Relaxed structures: P63mc AlN(10-10) on Pmc21 AlInN2(100) [wurtzite (11-20)]

4 cells of AlN(10-10) on 2 of AlInN2(100), with [1-21-3] along [010]; the film is strained by +4.0% and −3.6% in the plane and +0.1% along its normal. The learned potential PET-MAD placed the film on the substrate, for up to three pairs of terminations. DFT then relaxed up to 6 Å on each side of the interface, with the rest of the substrate held and the rest of the film rigid, and the same atoms of each slab alone.

The interface (80 Al, 24 In and 104 N atoms), relaxed in r2SCAN+rVV10:
208
Lattice="0 5.7621 0 -10.7364 0 0 0 0 50.4" pbc="T T F"
In -7.981 0.914 6.905
In -2.613 0.914 6.905
N -5.925 1.071 6.863
N -0.557 1.071 6.863
N -8.611 4.695 6.865
N -3.243 4.695 6.865
In -10.666 4.851 6.902
In -5.298 4.851 6.902
Al -5.379 1.951 8.424
Al -0.011 1.951 8.424
N -8.867 2.113 8.409
N -3.499 2.113 8.409
N -6.182 3.653 8.408
N -0.814 3.653 8.408
Al -8.063 3.813 8.424
Al -2.695 3.813 8.424
In -8.062 1.01 10.087
In -2.693 1.01 10.087
N -5.878 1.095 10.091
N -0.51 1.095 10.091
N -8.561 4.669 10.092
N -3.193 4.669 10.092
In -5.377 4.753 10.088
In -0.009 4.753 10.088
Al -10.725 1.957 11.724
Al -5.357 1.957 11.724
N -8.849 2.109 11.724
N -3.481 2.109 11.724
N -6.165 3.653 11.724
N -0.796 3.653 11.724
Al -8.041 3.805 11.724
Al -2.673 3.805 11.724
In -8.048 1.014 13.368
In -2.68 1.014 13.368
N -5.867 1.093 13.368
N -0.499 1.093 13.368
In -10.732 4.748 13.368
N -8.551 4.669 13.368
In -5.364 4.748 13.368
N -3.183 4.669 13.368
Al -10.725 1.957 15.012
Al -5.357 1.957 15.012
N -8.849 2.109 15.012
N -3.481 2.109 15.012
N -6.165 3.653 15.012
N -0.796 3.653 15.012
Al -8.041 3.805 15.012
Al -2.673 3.805 15.012
In -8.048 1.014 16.656
In -2.68 1.014 16.656
N -5.867 1.093 16.656
N -0.499 1.093 16.656
In -10.732 4.748 16.656
N -8.551 4.669 16.656
In -5.364 4.748 16.656
N -3.183 4.669 16.656
Al -10.725 1.957 18.3
Al -5.357 1.957 18.3
N -8.849 2.109 18.3
N -3.481 2.109 18.3
N -6.165 3.653 18.3
N -0.796 3.653 18.3
Al -8.041 3.805 18.3
Al -2.673 3.805 18.3
In -8.048 1.014 19.944
In -2.68 1.014 19.944
N -5.867 1.093 19.944
N -0.499 1.093 19.944
In -10.732 4.748 19.944
N -8.551 4.669 19.944
In -5.364 4.748 19.944
N -3.183 4.669 19.944
Al -8.037 3.862 21.502
Al -10.694 1.862 21.563
Al -5.359 2.034 21.616
N -3.47 2.036 21.64
N -8.822 2.159 21.582
N -0.784 3.554 21.611
Al -2.658 3.742 21.598
N -6.146 3.752 21.635
N -8.652 4.904 22.977
N -0.443 0.747 23.064
In -5.286 5.019 23.197
In -2.598 0.942 23.32
In -8.049 1.149 23.307
N -5.931 1.323 23.312
N -3.173 4.559 23.268
In -0.054 4.375 23.453
Al -7.964 3.921 24.282
Al -10.614 1.525 24.634
N -9.1 2.61 24.669
N -6.27 4.058 24.777
Al -5.408 2.337 24.946
N -1.044 2.923 24.916
Al -2.733 3.567 24.875
N -3.631 1.782 24.976
N -10.696 0.492 26.334
Al -3.591 0.586 26.544
N -2.715 4.628 26.471
Al -8.903 2.909 26.645
Al -6.213 4.484 26.63
N -7.813 1.444 26.694
Al -0.994 2.106 26.71
N -5.25 2.897 26.801
Al -0.946 4.871 27.278
N -5.215 0.094 27.434
Al -8.969 0.259 27.373
N -7.965 4.38 27.366
N -10.578 3.262 27.523
Al -6.289 1.654 27.611
N -2.559 1.749 27.583
Al -3.635 3.33 27.551
N -9.318 0.892 29.188
Al -7.633 3.926 29.241
N -1.248 5.268 29.167
Al -2.258 1.113 29.303
N -6.604 2.328 29.332
Al -10.31 2.557 29.266
N -3.91 3.819 29.317
Al -4.931 5.399 29.269
N -6.613 5.22 30.138
Al -10.336 5.41 30.131
N -3.922 0.922 30.176
Al -7.668 1.062 30.162
N -1.217 2.382 30.187
Al -4.948 2.533 30.187
N -9.276 3.804 30.175
Al -2.243 3.998 30.154
N -10.631 0.196 31.942
N -7.947 1.637 31.942
N -5.263 3.077 31.942
N -2.579 4.518 31.942
Al -3.607 0.369 31.951
Al -0.923 1.81 31.951
Al -8.976 3.25 31.951
Al -6.292 4.691 31.951
N -5.262 0.196 32.863
Al -8.976 0.369 32.853
N -2.578 1.637 32.863
Al -6.292 1.81 32.853
N -10.631 3.077 32.863
Al -3.608 3.25 32.853
N -7.947 4.518 32.863
Al -0.924 4.691 32.853
N -9.289 0.916 34.631
Al -2.265 1.09 34.641
N -6.605 2.357 34.631
Al -10.318 2.53 34.641
N -3.921 3.797 34.631
Al -7.634 3.971 34.641
N -1.236 5.238 34.631
Al -4.949 5.411 34.641
Al -7.634 1.089 35.543
Al -4.95 2.53 35.543
Al -2.266 3.971 35.543
Al -10.318 5.411 35.543
N -3.92 0.916 35.552
N -1.236 2.357 35.552
N -9.289 3.797 35.552
N -6.604 5.238 35.552
N -10.631 0.196 37.321
Al -3.607 0.369 37.331
N -7.947 1.637 37.321
Al -0.923 1.81 37.331
N -5.263 3.077 37.321
Al -8.976 3.25 37.331
N -2.579 4.518 37.321
Al -6.292 4.691 37.331
N -5.262 0.196 38.242
Al -8.976 0.369 38.233
N -2.578 1.637 38.242
Al -6.292 1.81 38.233
N -10.631 3.077 38.242
Al -3.608 3.25 38.233
N -7.947 4.518 38.242
Al -0.924 4.691 38.233
N -9.291 0.923 40.015
Al -2.273 1.101 40.027
N -6.607 2.364 40.015
Al -10.325 2.542 40.027
N -3.923 3.805 40.015
Al -7.641 3.982 40.027
N -1.239 5.245 40.015
Al -4.957 5.423 40.027
N -3.921 0.918 40.923
Al -7.627 1.077 40.88
N -1.237 2.358 40.923
Al -4.943 2.517 40.88
N -9.29 3.799 40.923
Al -2.259 3.958 40.88
N -6.606 5.239 40.923
Al -10.311 5.398 40.88
N -10.637 0.232 42.72
N -7.953 1.672 42.72
N -5.269 3.113 42.72
N -2.585 4.553 42.72
Al -3.627 0.399 42.786
Al -0.943 1.839 42.786
Al -8.996 3.28 42.786
Al -6.312 4.721 42.786
Al -8.909 0.26 43.358
Al -6.225 1.701 43.358
Al -3.541 3.142 43.358
Al -0.857 4.582 43.358
N -5.277 0.232 43.554
N -2.593 1.672 43.554
N -10.645 3.113 43.554
N -7.961 4.553 43.554

The strained slab of P63mc AlN(10-10) alone (56 Al and 56 N atoms), relaxed in r2SCAN+rVV10:
112
Lattice="0 5.7621 0 -10.7364 0 0 0 0 30.24" pbc="T T F"
N -10.642 0.222 6.642
N -7.957 1.663 6.642
N -5.273 3.103 6.642
N -2.589 4.544 6.642
Al -3.534 0.251 6.847
Al -0.85 1.691 6.847
Al -8.902 3.132 6.847
Al -6.218 4.572 6.847
Al -8.994 0.391 7.414
Al -6.309 1.832 7.414
Al -3.625 3.273 7.414
Al -0.941 4.713 7.414
N -5.263 0.225 7.491
N -2.579 1.665 7.491
N -10.631 3.106 7.491
N -7.947 4.546 7.491
N -9.285 0.913 9.281
Al -2.254 1.074 9.322
N -6.601 2.353 9.281
Al -10.306 2.515 9.322
N -3.916 3.794 9.281
Al -7.622 3.955 9.322
N -1.232 5.234 9.281
Al -4.938 5.396 9.322
N -3.915 0.917 10.196
Al -7.637 1.095 10.176
N -1.231 2.358 10.196
Al -4.953 2.535 10.176
N -9.284 3.798 10.196
Al -2.269 3.976 10.176
N -6.599 5.239 10.196
Al -10.321 5.417 10.176
N -10.625 0.191 11.969
Al -3.602 0.364 11.979
N -7.941 1.631 11.969
Al -0.917 1.805 11.979
N -5.257 3.072 11.969
Al -8.97 3.245 11.979
N -2.573 4.513 11.969
Al -6.286 4.686 11.979
N -5.256 0.191 12.89
Al -8.97 0.364 12.881
N -2.572 1.631 12.89
Al -6.286 1.805 12.881
N -10.625 3.072 12.89
Al -3.602 3.245 12.881
N -7.941 4.513 12.89
Al -0.918 4.686 12.881
N -9.283 0.911 14.659
Al -2.26 1.085 14.668
N -6.599 2.352 14.659
Al -10.312 2.525 14.668
N -3.915 3.792 14.659
Al -7.628 3.966 14.668
N -1.231 5.233 14.659
Al -4.944 5.406 14.668
N -3.914 0.911 15.58
Al -7.628 1.084 15.57
N -1.23 2.352 15.58
Al -4.944 2.525 15.57
N -9.283 3.792 15.58
Al -2.26 3.966 15.57
N -6.598 5.233 15.58
Al -10.312 5.406 15.57
N -10.625 0.191 17.349
N -7.941 1.631 17.349
N -5.257 3.072 17.349
N -2.573 4.513 17.349
Al -3.602 0.364 17.358
Al -0.917 1.805 17.358
Al -8.97 3.245 17.358
Al -6.286 4.686 17.358
N -5.256 0.191 18.27
Al -8.97 0.364 18.26
N -2.572 1.631 18.27
Al -6.286 1.805 18.26
N -10.625 3.072 18.27
Al -3.602 3.245 18.26
N -7.941 4.513 18.27
Al -0.918 4.686 18.26
N -9.286 0.918 20.043
N -6.601 2.359 20.043
N -3.917 3.8 20.043
N -1.233 5.24 20.043
Al -2.267 1.096 20.054
Al -10.319 2.536 20.054
Al -7.635 3.977 20.054
Al -4.951 5.418 20.054
Al -7.621 1.072 20.908
Al -4.937 2.512 20.908
Al -2.253 3.953 20.908
Al -10.305 5.393 20.908
N -3.916 0.912 20.95
N -1.231 2.353 20.95
N -9.284 3.794 20.95
N -6.6 5.234 20.95
N -10.631 0.227 22.747
N -7.947 1.667 22.747
N -5.263 3.108 22.747
N -2.579 4.548 22.747
Al -3.622 0.394 22.813
Al -0.938 1.834 22.813
Al -8.99 3.275 22.813
Al -6.306 4.715 22.813
Al -8.904 0.255 23.385
Al -6.219 1.696 23.385
Al -3.535 3.136 23.385
Al -0.851 4.577 23.385
N -5.271 0.226 23.582
N -2.587 1.667 23.582
N -10.639 3.107 23.582
N -7.955 4.548 23.582

The interface (80 Al, 24 In and 104 N atoms), relaxed in r2SCAN+rVV10:
208
Lattice="0 5.7621 0 -10.7364 0 0 0 0 50.4" pbc="T T F"
N -8.913 2.096 6.72
N -3.545 2.096 6.72
N -6.229 3.668 6.718
N -0.86 3.668 6.718
Al -10.662 2.176 7.033
Al -5.294 2.176 7.033
Al -7.977 3.588 7.033
Al -2.609 3.588 7.033
In -8.078 0.976 8.304
In -2.71 0.976 8.304
In -5.394 4.79 8.305
In -0.026 4.79 8.305
N -5.904 1.093 8.426
N -0.536 1.093 8.426
N -8.587 4.671 8.427
N -3.219 4.671 8.427
N -8.835 2.084 10.014
N -3.467 2.084 10.014
N -6.149 3.679 10.013
N -0.781 3.679 10.013
Al -10.721 1.969 10.062
Al -5.353 1.969 10.062
Al -8.036 3.794 10.062
Al -2.668 3.794 10.062
In -8.048 1.014 11.675
In -2.68 1.014 11.675
N -5.867 1.093 11.675
N -0.499 1.093 11.675
In -10.732 4.748 11.675
N -8.551 4.669 11.675
In -5.364 4.748 11.675
N -3.183 4.669 11.675
Al -10.725 1.957 13.319
Al -5.357 1.957 13.319
N -8.849 2.109 13.319
N -3.481 2.109 13.319
N -6.165 3.653 13.319
N -0.796 3.653 13.319
Al -8.041 3.805 13.319
Al -2.673 3.805 13.319
In -8.048 1.014 14.963
In -2.68 1.014 14.963
N -5.867 1.093 14.963
N -0.499 1.093 14.963
In -10.732 4.748 14.963
N -8.551 4.669 14.963
In -5.364 4.748 14.963
N -3.183 4.669 14.963
Al -10.725 1.957 16.607
Al -5.357 1.957 16.607
N -8.849 2.109 16.607
N -3.481 2.109 16.607
N -6.165 3.653 16.607
N -0.796 3.653 16.607
Al -8.041 3.805 16.607
Al -2.673 3.805 16.607
In -8.048 1.014 18.251
In -2.68 1.014 18.251
N -5.867 1.093 18.251
N -0.499 1.093 18.251
In -10.732 4.748 18.251
N -8.551 4.669 18.251
In -5.364 4.748 18.251
N -3.183 4.669 18.251
Al -10.725 1.957 19.895
Al -5.357 1.957 19.895
N -8.849 2.109 19.895
N -3.481 2.109 19.895
N -6.165 3.653 19.895
N -0.796 3.653 19.895
Al -8.041 3.805 19.895
Al -2.673 3.805 19.895
N -5.91 1.048 21.418
In -2.637 0.924 21.5
In -5.389 4.744 21.509
N -8.563 4.759 21.51
In -8.093 1.115 21.616
N -0.47 1.107 21.555
N -3.205 4.578 21.589
In -0.005 4.745 21.57
Al -5.301 1.834 23.021
N -6.255 3.491 23.09
N -3.432 1.888 23.181
Al -2.695 3.6 23.219
Al -8.092 4.027 23.2
Al -0.044 1.977 23.259
N -8.919 2.33 23.267
N -0.823 3.693 23.263
N -5.805 0.841 24.438
In -5.38 4.644 24.56
N -8.521 5.162 24.747
N -0.687 1.1 24.786
In -7.741 1.454 24.777
In -2.895 0.628 24.915
N -3.344 4.167 24.92
In -10.734 4.756 24.893
Al -3.265 3.061 26.636
N -4.111 1.349 26.738
Al -0.628 1.28 26.68
N -7.075 2.496 26.703
Al -8.694 5.315 26.667
N -9.842 3.878 26.812
N -1.632 5.478 26.921
Al -6.095 3.953 27.163
Al -5.882 1.228 27.434
N -9.662 0.99 27.529
Al -8.751 2.628 27.59
N -1.658 2.603 27.582
N -7.028 5.423 27.605
Al -3.258 0.006 27.699
N -4.36 4.152 27.701
Al -0.664 4.178 27.724
N -5.668 1.847 29.316
Al -10.024 0.548 29.37
Al -1.96 2.035 29.376
N -8.364 3.276 29.371
Al -7.364 4.914 29.438
N -2.991 0.443 29.486
Al -4.614 3.459 29.451
N -0.305 4.72 29.482
N -8.369 0.422 30.317
Al -4.657 0.597 30.308
N -0.299 1.837 30.292
Al -7.316 2.024 30.279
N -2.976 3.3 30.329
Al -10.008 3.444 30.319
N -5.691 4.73 30.323
Al -1.957 4.92 30.335
N -4.333 1.129 32.092
Al -0.62 1.303 32.101
N -7.017 2.57 32.092
Al -3.304 2.743 32.101
N -9.701 4.011 32.092
Al -5.988 4.184 32.101
N -1.649 5.451 32.092
Al -8.672 5.624 32.101
N -9.701 1.13 33.013
Al -5.988 1.303 33.003
N -1.649 2.57 33.013
Al -8.672 2.743 33.003
N -4.333 4.011 33.013
Al -0.62 4.184 33.003
N -7.017 5.451 33.013
Al -3.304 5.624 33.003
N -2.991 0.409 34.782
Al -10.014 0.583 34.791
N -5.675 1.85 34.782
Al -1.962 2.023 34.791
N -8.359 3.29 34.782
Al -4.646 3.464 34.791
N -0.307 4.731 34.782
Al -7.33 4.904 34.791
N -8.359 0.409 35.703
Al -4.646 0.583 35.693
N -0.307 1.85 35.703
Al -7.33 2.023 35.693
N -2.991 3.29 35.703
Al -10.014 3.464 35.693
N -5.675 4.731 35.703
Al -1.962 4.904 35.693
N -4.333 1.129 37.471
Al -0.62 1.303 37.481
N -7.017 2.57 37.471
Al -3.304 2.743 37.481
N -9.701 4.011 37.471
Al -5.988 4.184 37.481
N -1.649 5.451 37.471
Al -8.672 5.624 37.481
N -9.701 1.13 38.392
Al -5.988 1.303 38.383
N -1.649 2.57 38.392
Al -8.672 2.743 38.383
N -4.333 4.011 38.392
Al -0.62 4.184 38.383
N -7.017 5.451 38.392
Al -3.304 5.624 38.383
N -2.988 0.416 40.165
Al -10.007 0.594 40.177
N -5.672 1.857 40.165
Al -1.954 2.034 40.177
N -8.356 3.298 40.165
Al -4.638 3.475 40.177
N -0.304 4.738 40.165
Al -7.322 4.915 40.177
Al -4.653 0.57 41.031
Al -7.337 2.01 41.031
Al -10.021 3.451 41.031
Al -1.969 4.891 41.031
N -8.358 0.411 41.073
N -0.306 1.851 41.073
N -2.99 3.292 41.073
N -5.674 4.732 41.073
N -4.327 1.165 42.87
Al -0.6 1.332 42.936
N -7.011 2.606 42.87
Al -3.284 2.773 42.936
N -9.695 4.046 42.87
Al -5.968 4.213 42.936
N -1.642 5.487 42.87
Al -8.652 5.654 42.936
Al -6.054 1.194 43.508
Al -8.738 2.634 43.508
Al -0.686 4.075 43.508
Al -3.37 5.516 43.508
N -9.687 1.165 43.705
N -1.634 2.606 43.705
N -4.318 4.046 43.705
N -7.003 5.487 43.705
